Relaxed point defects in NaMgH3 (R-3)

Each is one defect in a periodic cell, named by the atoms that it adds and removes. Nearby atoms may have rearranged, and its site needn't be the most stable one. Unless it was free, the lattice is the bulk crystal's, which may come from another functional.

Ca in place of one Na atom (CaH48Mg16Na15, charge -1), relaxed in r2SCAN:
80
Lattice="-5.2445 -9.0838 0 -10.489 0 0 -5.2445 -3.0279 -9.9499" pbc="T T T"
Na -15.739 -9.102 -9.542
Na -10.455 -9.084 -9.512
Na -13.228 -4.603 -9.53
Na -7.928 -4.508 -9.524
H -14.712 -10.759 -8.565
H -17.74 -9.145 -8.627
H -9.599 -7.299 -8.594
H -12.119 -6.221 -8.563
H -9.912 -4.582 -8.599
H -9.46 -10.779 -8.542
H -12.469 -9.163 -8.518
H -14.862 -7.342 -8.526
H -6.85 -6.148 -8.499
H -15.164 -4.618 -8.523
H -12.273 -2.808 -8.503
H -6.97 -2.781 -8.527
Mg -7.893 -7.545 -7.668
Mg -13.15 -7.57 -7.616
Mg -10.546 -3.02 -7.629
Mg -5.271 -3.031 -7.641
Mg -10.531 -6.027 -7.399
Mg -18.396 -10.575 -7.317
Mg -13.149 -10.614 -7.308
Mg -15.769 -6.054 -7.293
H -8.52 -8.954 -6.532
H -16.711 -10.83 -6.378
H -11.387 -10.825 -6.373
H -13.744 -9.029 -6.361
H -16.828 -7.403 -6.396
H -11.608 -7.328 -6.399
H -14.092 -6.332 -6.372
H -8.863 -6.315 -6.414
H -11.153 -4.468 -6.407
H -14.232 -2.885 -6.355
H -8.977 -2.881 -6.441
H -5.856 -4.42 -6.29
Na -10.446 -8.897 -5.588
Na -13.098 -4.64 -5.458
Na -15.746 -9.075 -5.443
Na -7.943 -4.583 -5.426
Na -7.919 -7.734 -4.491
Na -10.51 -3.012 -4.459
Na -13.075 -7.719 -4.42
Ca -5.229 -2.788 -4.409
H -9.091 -10.072 -4.288
H -11.846 -9.486 -3.688
H -6.734 -9.296 -3.591
H -15.087 -7.662 -3.6
H -9.912 -7.647 -3.598
H -6.981 -5.961 -3.557
H -12.246 -5.858 -3.589
H -9.53 -4.732 -3.593
H -4.259 -4.72 -3.565
H -12.637 -3.154 -3.613
H -9.56 -1.259 -3.642
Mg -10.501 -6.095 -2.66
Mg -7.865 -1.671 -2.669
Mg -2.724 -1.525 -2.697
Mg -5.294 -6.129 -2.641
H -4.702 -1.997 -2.508
Mg -15.741 -9.155 -2.369
Mg -7.871 -4.521 -2.396
Mg -10.502 -9.181 -2.304
Mg -13.134 -4.604 -2.299
H -14.088 -9.387 -1.467
H -8.744 -9.25 -1.486
H -5.826 -7.588 -1.382
H -11.123 -7.529 -1.437
H -14.177 -5.982 -1.445
H -8.943 -5.898 -1.446
H -11.441 -4.902 -1.41
H -11.608 -1.357 -1.436
H -6.213 -4.947 -1.337
H -8.693 -3.029 -1.337
H -3.005 -3.093 -1.189
H -6.526 -1.107 -1.192
Na -5.302 -2.989 -0.698
Na -7.823 -7.508 -0.554
Na -13.089 -7.701 -0.525
Na -10.688 -3.077 -0.505

Ca in place of one Na atom (CaH48Mg16Na15, charge -3), loosely relaxed in r2SCAN:
80
Lattice="-5.2445 -9.0838 0 -10.489 0 0 -5.2445 -3.0279 -9.9499" pbc="T T T"
Na -13.093 -4.504 -9.653
Na -7.865 -4.478 -9.552
Na -15.776 -9.094 -9.387
Na -10.499 -9.14 -9.43
H -19.788 -10.858 -8.711
H -15.098 -4.661 -8.693
H -9.915 -4.677 -8.697
H -17.801 -9.139 -8.612
H -9.587 -7.356 -8.604
H -12.164 -6.263 -8.593
H -12.171 -2.748 -8.612
H -14.641 -10.737 -8.541
H -14.889 -7.323 -8.476
H -6.886 -6.159 -8.488
H -6.939 -2.748 -8.542
H -12.492 -9.21 -8.378
Mg -5.18 -3.021 -7.813
Mg -10.511 -3.051 -7.744
Mg -13.183 -7.602 -7.583
Mg -7.912 -7.573 -7.624
Mg -10.559 -6.073 -7.452
Mg -18.371 -10.607 -7.361
Mg -15.775 -6.032 -7.281
Mg -13.066 -10.686 -7.037
H -11.034 -10.764 -6.551
H -5.839 -4.337 -6.556
H -9.076 -3.07 -6.597
H -11.172 -4.507 -6.518
H -16.686 -10.852 -6.429
H -8.52 -9.026 -6.419
H -16.837 -7.448 -6.432
H -11.595 -7.361 -6.398
H -8.908 -6.363 -6.435
H -14.07 -6.246 -6.379
H -14.128 -2.918 -6.438
H -13.849 -8.943 -6.309
Na -7.929 -4.595 -5.646
Na -12.992 -4.552 -5.45
Na -15.824 -9.094 -5.394
Na -10.5 -8.968 -5.392
Ca -5.394 -3.105 -4.649
Na -10.257 -3.04 -4.573
Na -13.208 -7.57 -4.445
Na -7.818 -7.424 -4.431
H -3.989 -4.556 -3.697
H -6.816 -9.247 -3.589
H -15.205 -7.651 -3.594
H -9.853 -7.646 -3.566
H -12.127 -5.855 -3.571
H -9.445 -4.807 -3.576
H -12.286 -3.068 -3.575
H -4.273 -1.287 -3.605
H -9.628 -1.199 -3.633
H -11.959 -9.111 -3.506
Mg -7.745 -1.609 -2.955
Mg -5.443 -6.049 -2.694
H -6.279 -2.982 -2.733
Mg -2.552 -1.508 -2.674
H -7.503 -6.559 -2.56
Mg -10.433 -6.028 -2.541
Mg -7.753 -4.576 -2.442
Mg -13.105 -4.521 -2.406
Mg -15.675 -9.098 -2.327
Mg -10.444 -9.048 -2.29
H -8.47 -2.907 -1.625
H -13.941 -9.359 -1.543
H -14.218 -5.844 -1.55
H -8.721 -9.311 -1.428
H -3.182 -2.908 -1.428
H -11.492 -1.375 -1.396
H -11.007 -7.428 -1.323
H -11.573 -4.827 -1.337
H -5.605 -7.605 -1.213
H -6.257 -1.04 -1.182
H -9.163 -5.443 -1.119
H -6.288 -5.021 -1.121
Na -5.311 -3.045 -0.787
Na -13.128 -7.556 -0.649
Na -10.376 -3.162 -0.603
Na -7.828 -7.319 -0.546

Ca in place of one Na atom (CaH48Mg16Na15, charge -2, atomic moments summing to 0.2 μB), relaxed in r2SCAN:
80
Lattice="-5.2445 -9.0838 0 -10.489 0 0 -5.2445 -3.0279 -9.9499" pbc="T T T"
Na -15.74 -9.135 -9.526
Na -10.45 -9.126 -9.463
Na -13.215 -4.592 -9.498
Na -7.934 -4.523 -9.523
H -9.393 -10.894 -8.648
H -17.76 -9.158 -8.645
H -9.592 -7.31 -8.594
H -12.112 -6.284 -8.599
H -9.936 -4.613 -8.641
H -14.69 -10.764 -8.548
H -12.513 -9.205 -8.5
H -14.872 -7.369 -8.518
H -6.854 -6.163 -8.505
H -15.17 -4.637 -8.516
H -12.229 -2.778 -8.532
H -6.961 -2.806 -8.533
Mg -7.893 -7.549 -7.664
Mg -13.155 -7.592 -7.609
Mg -10.556 -3.029 -7.644
Mg -5.258 -3.017 -7.637
Mg -10.547 -6.03 -7.413
Mg -18.418 -10.585 -7.326
Mg -15.764 -6.048 -7.285
Mg -13.141 -10.651 -7.236
H -8.463 -8.943 -6.511
H -9.028 -2.936 -6.453
H -16.728 -10.822 -6.378
H -11.365 -10.789 -6.411
H -16.827 -7.383 -6.386
H -11.633 -7.277 -6.369
H -14.094 -6.33 -6.372
H -8.877 -6.301 -6.419
H -11.18 -4.471 -6.437
H -14.239 -2.856 -6.353
H -13.755 -9.008 -6.337
H -5.855 -4.409 -6.293
Na -10.433 -8.879 -5.633
Na -15.762 -9.06 -5.447
Na -13.104 -4.611 -5.45
Na -7.926 -4.57 -5.427
Na -7.918 -7.761 -4.479
Na -10.457 -3.012 -4.498
Ca -5.307 -2.729 -4.456
Na -13.069 -7.715 -4.439
H -9.083 -10.039 -4.264
H -11.833 -9.494 -3.7
H -6.711 -9.305 -3.59
H -15.073 -7.644 -3.592
H -9.91 -7.632 -3.611
H -12.232 -5.864 -3.575
H -9.515 -4.736 -3.576
H -4.236 -4.684 -3.572
H -12.503 -3.158 -3.571
H -9.552 -1.253 -3.644
H -6.987 -5.983 -3.546
Mg -7.851 -1.685 -2.672
Mg -2.709 -1.547 -2.71
Mg -10.487 -6.097 -2.65
Mg -5.292 -6.106 -2.633
H -4.705 -2.004 -2.515
Mg -15.731 -9.16 -2.369
Mg -7.847 -4.523 -2.383
Mg -10.48 -9.196 -2.331
Mg -13.114 -4.598 -2.313
H -14.081 -9.399 -1.483
H -8.727 -9.243 -1.5
H -11.11 -7.543 -1.451
H -5.818 -7.599 -1.387
H -14.166 -5.978 -1.448
H -8.935 -5.915 -1.435
H -11.439 -4.921 -1.384
H -11.606 -1.356 -1.423
H -6.228 -5.005 -1.28
H -8.692 -3.041 -1.304
H -3.006 -3.094 -1.204
H -6.529 -1.081 -1.188
Na -5.322 -3.012 -0.723
Na -13.07 -7.734 -0.533
Na -7.808 -7.516 -0.505
Na -10.688 -3.079 -0.49

Ca in place of one Na atom (CaH48Mg16Na15, atomic moments summing to 0.2 μB), relaxed in r2SCAN:
80
Lattice="-5.2445 -9.0838 0 -10.489 0 0 -5.2445 -3.0279 -9.9499" pbc="T T T"
Na -15.723 -9.082 -9.499
Na -10.489 -9.058 -9.497
Na -13.108 -4.544 -9.476
Na -7.846 -4.532 -9.432
H -17.706 -9.159 -8.563
H -14.806 -7.316 -8.562
H -9.541 -7.323 -8.567
H -12.05 -6.221 -8.567
H -9.847 -4.598 -8.564
H -14.665 -10.754 -8.543
H -9.417 -10.75 -8.516
H -12.45 -9.16 -8.512
H -6.797 -6.187 -8.477
H -15.113 -4.61 -8.531
H -12.196 -2.797 -8.495
H -6.92 -2.747 -8.527
Mg -13.106 -7.564 -7.622
Mg -7.848 -7.57 -7.617
Mg -10.472 -3.024 -7.607
Mg -5.231 -3.017 -7.645
Mg -10.476 -6.054 -7.372
Mg -18.333 -10.589 -7.294
Mg -13.104 -10.586 -7.291
Mg -15.725 -6.06 -7.287
H -16.648 -10.855 -6.355
H -13.725 -9.007 -6.355
H -8.455 -9.006 -6.389
H -16.782 -7.404 -6.361
H -11.565 -7.343 -6.386
H -8.817 -6.352 -6.375
H -14.035 -6.319 -6.404
H -11.047 -4.475 -6.372
H -8.905 -2.851 -6.389
H -11.363 -10.867 -6.309
H -5.853 -4.423 -6.305
H -14.179 -2.885 -6.335
Na -15.727 -9.088 -5.451
Na -10.455 -8.95 -5.511
Na -13.001 -4.656 -5.51
Na -7.962 -4.59 -5.465
Na -13.134 -7.591 -4.46
Na -7.847 -7.616 -4.474
Na -10.549 -3.006 -4.455
Ca -5.152 -3.016 -4.454
H -9.488 -10.208 -3.712
H -4.183 -4.888 -3.733
H -12.668 -3.104 -3.652
H -12.025 -9.331 -3.616
H -6.819 -9.302 -3.563
H -15.143 -7.671 -3.588
H -9.872 -7.63 -3.593
H -12.189 -5.79 -3.59
H -6.944 -5.79 -3.598
H -9.444 -4.691 -3.568
H -7.272 -3.103 -3.645
H -9.549 -1.273 -3.582
Mg -10.502 -6.053 -2.65
Mg -5.263 -6.077 -2.639
Mg -7.87 -1.519 -2.612
Mg -2.659 -1.54 -2.582
Mg -10.502 -9.099 -2.354
Mg -15.746 -9.096 -2.348
Mg -7.869 -4.555 -2.334
Mg -13.159 -4.523 -2.336
H -8.827 -9.359 -1.391
H -14.062 -9.324 -1.407
H -11.13 -7.496 -1.431
H -5.885 -7.512 -1.404
H -14.182 -5.894 -1.437
H -8.932 -5.905 -1.422
H -6.226 -4.873 -1.357
H -11.421 -4.797 -1.434
H -8.493 -2.964 -1.416
H -11.527 -1.331 -1.405
H -6.383 -1.216 -1.312
H -3 -2.968 -1.209
Na -5.195 -2.993 -0.624
Na -13.097 -7.581 -0.48
Na -7.866 -7.57 -0.487
Na -10.534 -3.035 -0.484
